Relaxed structures from a DFT study of a free-standing (100) film of 6 cation layers cut from polar orthorhombic (Pca21) ZrO2; polar axis c, with 2 NH3 taken up on each face per 26 Å² cell

They can include metastable forms, forms that only their symmetry keeps from distorting, and reference structures, such as a clean host or a free molecule. Many lattices were held, and may come from another functional. Learned potentials proposed many of the starting structures, and made any amorphous part.

A film (12 H, 4 N, 24 O and 12 Zr atoms), relaxed in r2SCAN+rVV10:
52
Lattice="5.0622 0 0 0 5.0847 0 0 0 33.6" pbc="T T F"
H 0.37 3.182 6.979
H 2.211 4.481 7.115
H 2.267 0.87 7.918
N 0.113 2.835 7.896
H 0.33 1.837 7.958
H 4.156 2.897 8.009
N 2.487 4.957 7.964
H 3.507 4.893 8.07
O 2.597 2.437 9.08
O 5.039 0.275 9.26
Zr 1.312 3.838 9.841
Zr 3.762 1.358 10.361
O 4.888 2.991 10.898
O 2.382 5.06 11.132
O 2.457 2.543 11.734
O 4.776 0.497 12.085
Zr 3.731 3.857 12.661
Zr 1.325 1.34 12.962
O 0.291 3.065 13.572
O 2.679 0.053 13.938
O 2.683 2.605 14.328
O 0.306 0.546 14.738
Zr 1.339 3.87 15.326
Zr 3.725 1.334 15.62
O 4.752 3.097 16.215
O 2.371 0.067 16.631
O 2.371 2.61 16.968
O 4.752 0.555 17.384
Zr 3.725 3.876 17.978
Zr 1.338 1.329 18.273
O 0.307 3.089 18.861
O 2.683 0.064 19.27
O 2.679 2.597 19.66
O 0.292 0.525 20.027
Zr 1.326 3.884 20.637
Zr 3.732 1.317 20.937
O 4.776 3.042 21.514
O 2.458 0.003 21.864
O 2.381 2.521 22.466
O 4.888 0.452 22.701
Zr 3.762 3.903 23.238
Zr 1.311 1.3 23.758
O 5.038 2.821 24.339
O 2.597 4.984 24.518
H 3.505 2.355 25.53
H 4.156 0.358 25.591
N 2.486 2.42 25.635
H 0.33 4.382 25.643
N 0.113 0.296 25.705
H 2.267 3.418 25.681
H 2.209 1.945 26.485
H 0.37 0.643 26.621

A film (12 H, 4 N, 24 O and 12 Zr atoms), relaxed in r2SCAN+rVV10:
52
Lattice="5.0622 0 0 0 5.0847 0 0 0 33.3" pbc="T T F"
H 0.186 4.253 6.984
H 1.223 2.958 7.086
H 4.674 2.747 7.372
N 0.392 3.391 7.473
H 2.681 0.481 7.675
H 3.57 4.268 8.157
N 2.898 4.957 8.454
O 2.406 2.365 8.852
H 1.12 1.301 8.95
O 0.371 0.669 9.091
Zr 1.403 3.859 9.735
Zr 3.663 1.326 10.057
O 4.681 3.188 10.45
O 2.318 0.048 11.123
O 2.379 2.599 11.411
O 4.729 0.6 11.824
Zr 3.744 3.867 12.377
Zr 1.365 1.294 12.717
O 0.35 3.121 13.23
O 2.742 0.023 13.751
O 2.717 2.568 14.014
O 0.359 0.566 14.475
Zr 1.366 3.835 15.035
Zr 3.73 1.29 15.348
O 4.749 3.097 15.901
O 2.366 0.025 16.382
O 2.382 2.566 16.662
O 4.749 0.543 17.11
Zr 3.74 3.837 17.684
Zr 1.36 1.284 17.991
O 0.338 3.069 18.556
O 2.713 0.022 18.998
O 2.702 2.556 19.357
O 0.32 0.499 19.743
Zr 1.35 3.845 20.343
Zr 3.748 1.278 20.648
O 4.787 3.016 21.21
O 2.46 5.061 21.586
O 2.397 2.492 22.162
O 4.894 0.425 22.41
Zr 3.781 3.867 22.944
Zr 1.336 1.259 23.454
O 0.003 2.789 24.035
O 2.617 4.947 24.229
H 3.53 2.323 25.225
H 4.175 0.327 25.283
N 2.51 2.385 25.325
N 0.132 0.271 25.402
H 2.287 3.381 25.376
H 0.355 4.358 25.352
H 2.232 1.902 26.171
H 0.383 0.629 26.316

A film (12 H, 4 N, 24 O and 12 Zr atoms), relaxed in r2SCAN+rVV10:
52
Lattice="5.0622 0 0 0 5.0847 0 0 0 33.1" pbc="T T F"
H 0.204 4.211 7.021
H 1.22 2.899 7.142
H 4.667 2.72 7.431
N 0.396 3.352 7.523
H 2.697 0.456 7.722
H 3.588 4.245 8.205
N 2.913 4.931 8.5
O 2.425 2.339 8.891
H 1.136 1.273 8.997
O 0.387 0.642 9.141
Zr 1.42 3.831 9.779
Zr 3.677 1.301 10.103
O 4.695 3.166 10.496
O 2.333 0.022 11.17
O 2.392 2.574 11.448
O 4.74 0.583 11.875
Zr 3.757 3.842 12.421
Zr 1.381 1.273 12.76
O 0.374 3.11 13.27
O 2.759 0.001 13.802
O 2.742 2.548 14.041
O 0.383 0.562 14.529
Zr 1.384 3.813 15.071
Zr 3.744 1.273 15.393
O 4.748 3.102 15.932
O 2.376 0.004 16.438
O 2.376 2.546 16.666
O 4.748 0.56 17.173
Zr 3.744 3.815 17.711
Zr 1.384 1.271 18.033
O 0.383 3.105 18.576
O 2.743 0.007 19.063
O 2.76 2.545 19.303
O 0.374 0.569 19.835
Zr 1.381 3.816 20.344
Zr 3.757 1.301 20.684
O 4.74 3.127 21.229
O 2.392 0.033 21.657
O 2.333 2.566 21.934
O 4.695 0.625 22.609
Zr 3.677 3.845 23.001
Zr 1.42 1.29 23.325
O 0.388 3.187 23.963
H 1.136 3.818 24.108
O 2.425 4.883 24.213
N 2.914 2.391 24.604
H 3.587 1.703 24.899
H 2.697 3 25.382
N 0.398 0.816 25.582
H 4.669 0.184 25.677
H 1.223 0.366 25.965
H 0.206 1.678 26.079
